Relaxed structures: Na2AuNbO4

In Na2AuNbO4, every Na atom was replaced by K or Ag. Each began in the structure of Na2AuNbO4, and the atoms and the lattice relaxed within its symmetry.

Ag2AuNbO4 (P-6m2), held on the lattice of Na2AuNbO4, relaxed in PBE (VASP):
{"group": "P-6m2", "cell": {"a": 3.635, "c": 10.815}, "sites": [["Ag", "2h", "1/3", "2/3", 0.2928], ["Au", "1b", 0, 0, 0.5], ["Nb", "1a", 0, 0, 0], ["O", "1c", "1/3", "2/3", 0], ["O", "1f", "2/3", "1/3", 0.5], ["O", "2g", 0, 0, 0.1752]]}
